Relaxed structures from a DFT study of GaN (P63mc); wurtzite structure, in shear on (11-22) along [11-2-3]

They can include metastable forms, forms that only their symmetry keeps from distorting, and reference structures, such as a clean host or a free molecule. Many lattices were held, and may come from another functional.

The crystal (GaN), relaxed in r2SCAN with its shear strain held at 1.4% and its other strains free:
{"group": "Cc", "cell": {"a": 3.208, "b": 5.516, "c": 5.164, "beta": 90.46}, "sites": [["Ga", "4a", 0.0005, 0.333, 0.4995], ["N", "4a", 0.4995, 0.1673, 0.3775]]}

The crystal (GaN), relaxed in r2SCAN with its shear strain held at 3.5% and its other strains free:
{"group": "Cc", "cell": {"a": 3.239, "b": 5.509, "c": 5.12, "beta": 91.05}, "sites": [["Ga", "4a", 0.0011, 0.3326, 0.4984], ["N", "4a", 0.4989, 0.1683, 0.3786]]}

The crystal (GaN), relaxed in r2SCAN with its shear strain held at 7% and its other strains free:
{"group": "Cc", "cell": {"a": 3.295, "b": 5.495, "c": 5.044, "beta": 91.84}, "sites": [["Ga", "4a", 0.0017, 0.3322, 0.4964], ["N", "4a", 0.4983, 0.1703, 0.3806]]}

The crystal (GaN), relaxed in r2SCAN with its shear strain held at 10.5% and its other strains free:
{"group": "Cc", "cell": {"a": 3.356, "b": 5.482, "c": 4.963, "beta": 92.33}, "sites": [["Ga", "4a", 0.002, 0.332, 0.494], ["N", "4a", 0.498, 0.1726, 0.383]]}

The crystal (GaN), relaxed in r2SCAN with its shear strain held at 14% and its other strains free:
{"group": "Cc", "cell": {"a": 3.419, "b": 5.469, "c": 4.878, "beta": 92.55}, "sites": [["Ga", "4a", 0.002, 0.3315, 0.4911], ["N", "4a", 0.498, 0.175, 0.3859]]}

The crystal (GaN), relaxed in r2SCAN with its shear strain held at 17.5% and its other strains free:
{"group": "Cc", "cell": {"a": 3.483, "b": 5.458, "c": 4.787, "beta": 92.56}, "sites": [["Ga", "4a", 0.0017, 0.3312, 0.4877], ["N", "4a", 0.4983, 0.1775, 0.3893]]}

The crystal (GaN), relaxed in r2SCAN with its shear strain held at 21% and its other strains free:
{"group": "Cc", "cell": {"a": 3.545, "b": 5.45, "c": 4.689, "beta": 92.37}, "sites": [["Ga", "4a", 0.0014, 0.3309, 0.4836], ["N", "4a", 0.4986, 0.1801, 0.3934]]}

The crystal (GaN), relaxed in r2SCAN with its shear strain held at 24.5% and its other strains free:
{"group": "Cc", "cell": {"a": 3.601, "b": 5.461, "c": 4.576, "beta": 91.94}, "sites": [["Ga", "4a", 0.0009, 0.3302, 0.4776], ["N", "4a", 0.4991, 0.182, 0.3994]]}

The crystal (GaN), relaxed in r2SCAN with its shear strain held at 28% and its other strains free:
{"group": "Cc", "cell": {"a": 3.627, "b": 5.543, "c": 4.409, "beta": 91.24}, "sites": [["Ga", "4a", 0.0004, 0.3293, 0.4652], ["N", "4a", 0.4996, 0.1807, 0.4118]]}

The crystal (GaN), relaxed in r2SCAN with its shear strain held at 26.25% and its other strains free:
{"group": "Cc", "cell": {"a": 3.622, "b": 5.48, "c": 4.507, "beta": 91.66}, "sites": [["Ga", "4a", 0.0007, 0.3297, 0.4733], ["N", "4a", 0.4993, 0.1822, 0.4037]]}

The crystal (GaN), relaxed in r2SCAN with its shear strain held at 23.21% and its other strains free:
{"group": "Cc", "cell": {"a": 3.581, "b": 5.453, "c": 4.62, "beta": 92.12}, "sites": [["Ga", "4a", 0.0011, 0.3305, 0.4801], ["N", "4a", 0.4989, 0.1814, 0.3969]]}

The crystal (GaN), relaxed in PBEsol with its shear strain held at 1.4% and its other strains free:
{"group": "Cc", "cell": {"a": 3.206, "b": 5.513, "c": 5.162, "beta": 90.46}, "sites": [["Ga", "4a", 0.0005, 0.3331, 0.4995], ["N", "4a", 0.4995, 0.1674, 0.3775]]}

The crystal (GaN), relaxed in PBEsol with its shear strain held at 3.5% and its other strains free:
{"group": "Cc", "cell": {"a": 3.237, "b": 5.506, "c": 5.119, "beta": 91.07}, "sites": [["Ga", "4a", 0.0012, 0.3329, 0.4984], ["N", "4a", 0.4988, 0.1685, 0.3786]]}

The crystal (GaN), relaxed in PBEsol with its shear strain held at 7% and its other strains free:
{"group": "Cc", "cell": {"a": 3.293, "b": 5.492, "c": 5.043, "beta": 91.85}, "sites": [["Ga", "4a", 0.0018, 0.3324, 0.4963], ["N", "4a", 0.4982, 0.1705, 0.3807]]}

The crystal (GaN), relaxed in PBEsol with its shear strain held at 10.5% and its other strains free:
{"group": "Cc", "cell": {"a": 3.353, "b": 5.479, "c": 4.962, "beta": 92.35}, "sites": [["Ga", "4a", 0.0022, 0.332, 0.4938], ["N", "4a", 0.4978, 0.1727, 0.3832]]}

The crystal (GaN), relaxed in PBEsol with its shear strain held at 14% and its other strains free:
{"group": "Cc", "cell": {"a": 3.416, "b": 5.467, "c": 4.875, "beta": 92.57}, "sites": [["Ga", "4a", 0.0021, 0.3316, 0.4909], ["N", "4a", 0.4979, 0.1751, 0.3861]]}

The crystal (GaN), relaxed in PBEsol with its shear strain held at 17.5% and its other strains free:
{"group": "Cc", "cell": {"a": 3.48, "b": 5.455, "c": 4.785, "beta": 92.58}, "sites": [["Ga", "4a", 0.0019, 0.3314, 0.4875], ["N", "4a", 0.4981, 0.1779, 0.3895]]}

The crystal (GaN), relaxed in PBEsol with its shear strain held at 21% and its other strains free:
{"group": "Cc", "cell": {"a": 3.542, "b": 5.449, "c": 4.685, "beta": 92.37}, "sites": [["Ga", "4a", 0.0015, 0.3309, 0.4831], ["N", "4a", 0.4985, 0.1804, 0.3939]]}

The crystal (GaN), relaxed in PBEsol with its shear strain held at 28% and its other strains free:
{"group": "Cc", "cell": {"a": 3.625, "b": 5.542, "c": 4.408, "beta": 91.25}, "sites": [["Ga", "4a", 0.0004, 0.3295, 0.4646], ["N", "4a", 0.4996, 0.181, 0.4124]]}

The crystal (GaN), relaxed in PBEsol with its shear strain held at 26.25% and its other strains free:
{"group": "Cc", "cell": {"a": 3.619, "b": 5.479, "c": 4.504, "beta": 91.67}, "sites": [["Ga", "4a", 0.0007, 0.3299, 0.4727], ["N", "4a", 0.4993, 0.1826, 0.4043]]}

The crystal (GaN), relaxed in PBEsol with its shear strain held at 25.38% and its other strains free:
{"group": "Cc", "cell": {"a": 3.61, "b": 5.466, "c": 4.54, "beta": 91.81}, "sites": [["Ga", "4a", 0.0008, 0.3302, 0.4752], ["N", "4a", 0.4992, 0.1827, 0.4018]]}

The crystal (GaN), relaxed in PBEsol with its shear strain held at 23.23% and its other strains free:
{"group": "Cc", "cell": {"a": 3.578, "b": 5.455, "c": 4.614, "beta": 92.12}, "sites": [["Ga", "4a", 0.0012, 0.3307, 0.4795], ["N", "4a", 0.4988, 0.1817, 0.3975]]}

The crystal (GaN), relaxed in PBEsol with its shear strain held at 24.5% and its other strains free:
{"group": "Cc", "cell": {"a": 3.597, "b": 5.461, "c": 4.571, "beta": 91.95}, "sites": [["Ga", "4a", 0.001, 0.3303, 0.477], ["N", "4a", 0.499, 0.1823, 0.4]]}

The crystal (GaN), relaxed in RPBE with its shear strain held at 1.4% and its other strains free:
{"group": "Cc", "cell": {"a": 3.265, "b": 5.616, "c": 5.257, "beta": 90.46}, "sites": [["Ga", "4a", 0.0005, 0.3332, 0.4995], ["N", "4a", 0.4995, 0.1673, 0.3775]]}

The crystal (GaN), relaxed in RPBE with its shear strain held at 3.5% and its other strains free:
{"group": "Cc", "cell": {"a": 3.298, "b": 5.609, "c": 5.213, "beta": 91.04}, "sites": [["Ga", "4a", 0.001, 0.333, 0.4985], ["N", "4a", 0.499, 0.1684, 0.3785]]}

The crystal (GaN), relaxed in RPBE with its shear strain held at 7% and its other strains free:
{"group": "Cc", "cell": {"a": 3.355, "b": 5.598, "c": 5.135, "beta": 91.83}, "sites": [["Ga", "4a", 0.0016, 0.3327, 0.4966], ["N", "4a", 0.4984, 0.1703, 0.3804]]}

The crystal (GaN), relaxed in RPBE with its shear strain held at 10.5% and its other strains free:
{"group": "Cc", "cell": {"a": 3.417, "b": 5.587, "c": 5.053, "beta": 92.33}, "sites": [["Ga", "4a", 0.0018, 0.3325, 0.4943], ["N", "4a", 0.4982, 0.1724, 0.3827]]}

The crystal (GaN), relaxed in RPBE with its shear strain held at 14% and its other strains free:
{"group": "Cc", "cell": {"a": 3.482, "b": 5.575, "c": 4.967, "beta": 92.56}, "sites": [["Ga", "4a", 0.0016, 0.3324, 0.4918], ["N", "4a", 0.4984, 0.1748, 0.3852]]}

The crystal (GaN), relaxed in RPBE with its shear strain held at 17.5% and its other strains free:
{"group": "Cc", "cell": {"a": 3.548, "b": 5.566, "c": 4.877, "beta": 92.58}, "sites": [["Ga", "4a", 0.0014, 0.3323, 0.4886], ["N", "4a", 0.4986, 0.1773, 0.3884]]}

The crystal (GaN), relaxed in RPBE with its shear strain held at 21% and its other strains free:
{"group": "Cc", "cell": {"a": 3.614, "b": 5.557, "c": 4.783, "beta": 92.42}, "sites": [["Ga", "4a", 0.001, 0.3321, 0.485], ["N", "4a", 0.499, 0.1798, 0.392]]}

The crystal (GaN), relaxed in RPBE with its shear strain held at 28% and its other strains free:
{"group": "Cc", "cell": {"a": 3.714, "b": 5.613, "c": 4.532, "beta": 91.51}, "sites": [["Ga", "4a", 0.0004, 0.3305, 0.4708], ["N", "4a", 0.4996, 0.1818, 0.4062]]}

The crystal (GaN), relaxed in RPBE with its shear strain held at 26.25% and its other strains free:
{"group": "Cc", "cell": {"a": 3.697, "b": 5.579, "c": 4.609, "beta": 91.81}, "sites": [["Ga", "4a", 0.0006, 0.3311, 0.4762], ["N", "4a", 0.4994, 0.1822, 0.4008]]}

The crystal (GaN), relaxed in RPBE with its shear strain held at 24.5% and its other strains free:
{"group": "Cc", "cell": {"a": 3.671, "b": 5.569, "c": 4.67, "beta": 92.07}, "sites": [["Ga", "4a", 0.0008, 0.3316, 0.4794], ["N", "4a", 0.4992, 0.1816, 0.3976]]}
